Relaxed surfaces of BaSrTh2Sc4Ge2Pt2N2 (P4/nmm)

Miller indices refer to the conventional cell with roughly a = 4.5 Å, c = 30.7 Å. A slab's termination, or an adsorbate's site, needn't be the most stable one. Unless it was free, the lattice is the bulk crystal's, which may come from another functional.

A (001) slab (2 Ba, 4 Ge, 4 N, 4 Pt, 8 Sc, 2 Sr and 4 Th atoms), relaxed in r2SCAN:
28
Lattice="4.4908 0 0 0 4.4908 0 0 0 43.8681" pbc="T T F"
Ba 3.368 3.368 7.899
Ge 1.123 1.123 9.019
Sc 3.368 1.123 10.789
Sc 1.123 3.368 10.789
N 3.368 3.368 10.933
Pt 1.123 1.123 12.717
Th 3.368 3.368 13.308
Th 1.123 1.123 15.48
Pt 3.368 3.368 16.07
N 1.123 1.123 17.869
Sc 3.368 1.123 17.998
Sc 1.123 3.368 17.998
Ge 3.368 3.368 19.799
Sr 1.123 1.123 20.677
Sr 3.368 3.368 23.191
Ge 1.123 1.123 24.069
Sc 3.368 1.123 25.87
Sc 1.123 3.368 25.87
N 3.368 3.368 25.999
Pt 1.123 1.123 27.799
Th 3.368 3.368 28.388
Th 1.123 1.123 30.56
Pt 3.368 3.368 31.151
N 1.123 1.123 32.935
Sc 3.368 1.123 33.079
Sc 1.123 3.368 33.079
Ge 3.368 3.368 34.849
Ba 1.123 1.123 35.969

A (001) slab (2 Ba, 4 Ge, 4 N, 4 Pt, 8 Sc, 2 Sr and 4 Th atoms), relaxed in r2SCAN:
28
Lattice="4.4908 0 0 0 4.4908 0 0 0 43.9886" pbc="T T F"
Sr 3.368 3.368 7.936
Ge 1.123 1.123 8.774
Sc 3.368 1.123 10.573
Sc 1.123 3.368 10.573
N 3.368 3.368 10.689
Pt 1.123 1.123 12.497
Th 3.368 3.368 13.089
Th 1.123 1.123 15.26
Pt 3.368 3.368 15.845
N 1.123 1.123 17.625
Sc 3.368 1.123 17.782
Sc 1.123 3.368 17.782
Ge 3.368 3.368 19.567
Ba 1.123 1.123 20.667
Ba 3.368 3.368 23.321
Ge 1.123 1.123 24.421
Sc 3.368 1.123 26.207
Sc 1.123 3.368 26.207
N 3.368 3.368 26.363
Pt 1.123 1.123 28.143
Th 3.368 3.368 28.729
Th 1.123 1.123 30.9
Pt 3.368 3.368 31.492
N 1.123 1.123 33.3
Sc 3.368 1.123 33.416
Sc 1.123 3.368 33.416
Ge 3.368 3.368 35.214
Sr 1.123 1.123 36.053

A (001) slab with Ba2 beyond the crystal's formula (6 Ba, 8 Ge, 8 N, 8 Pt, 16 Sc, 4 Sr and 8 Th atoms), relaxed in r2SCAN:
58
Lattice="4.4908 0 0 0 8.9815 0 0 0 49.1346" pbc="T T F"
Ba 1.123 3.369 8.164
Ba 3.368 0.971 10.518
Ba 3.368 5.766 10.518
Ge 1.123 3.368 11.537
Ge 1.123 7.859 11.744
Sc 1.123 1.146 13.413
Sc 3.368 3.368 13.353
Sc 1.123 5.59 13.413
Sc 3.368 7.859 13.47
N 3.368 1.147 13.56
N 3.368 5.59 13.56
Pt 1.123 3.368 15.349
Pt 1.123 7.859 15.341
Th 3.368 1.145 15.934
Th 3.368 5.591 15.935
Th 1.123 3.368 18.115
Th 1.123 7.859 18.106
Pt 3.368 1.126 18.697
Pt 3.368 5.611 18.697
N 1.123 3.368 20.499
N 1.123 7.859 20.504
Sc 1.123 1.121 20.63
Sc 3.368 3.368 20.631
Sc 1.123 5.616 20.63
Sc 3.368 7.859 20.629
Ge 3.368 1.123 22.432
Ge 3.368 5.613 22.432
Sr 1.123 3.368 23.309
Sr 1.123 7.859 23.309
Sr 3.368 1.122 25.825
Sr 3.368 5.613 25.825
Ge 1.123 3.368 26.703
Ge 1.123 7.858 26.703
Sc 1.123 1.123 28.505
Sc 3.368 3.366 28.505
Sc 1.123 5.613 28.503
Sc 3.368 7.861 28.505
N 3.368 1.123 28.631
N 3.368 5.613 28.636
Pt 1.123 3.371 30.438
Pt 1.123 7.856 30.438
Th 3.368 1.122 31.028
Th 3.368 5.613 31.02
Th 1.123 3.39 33.2
Th 1.123 7.836 33.2
Pt 3.368 1.122 33.793
Pt 3.368 5.613 33.786
N 1.123 3.392 35.574
N 1.123 7.835 35.575
Sc 1.123 1.122 35.664
Sc 3.368 3.391 35.722
Sc 3.368 7.835 35.722
Sc 1.123 5.613 35.782
Ge 3.368 1.122 37.391
Ge 3.368 5.613 37.598
Ba 1.123 3.215 38.616
Ba 1.123 8.011 38.616
Ba 3.368 5.613 40.97
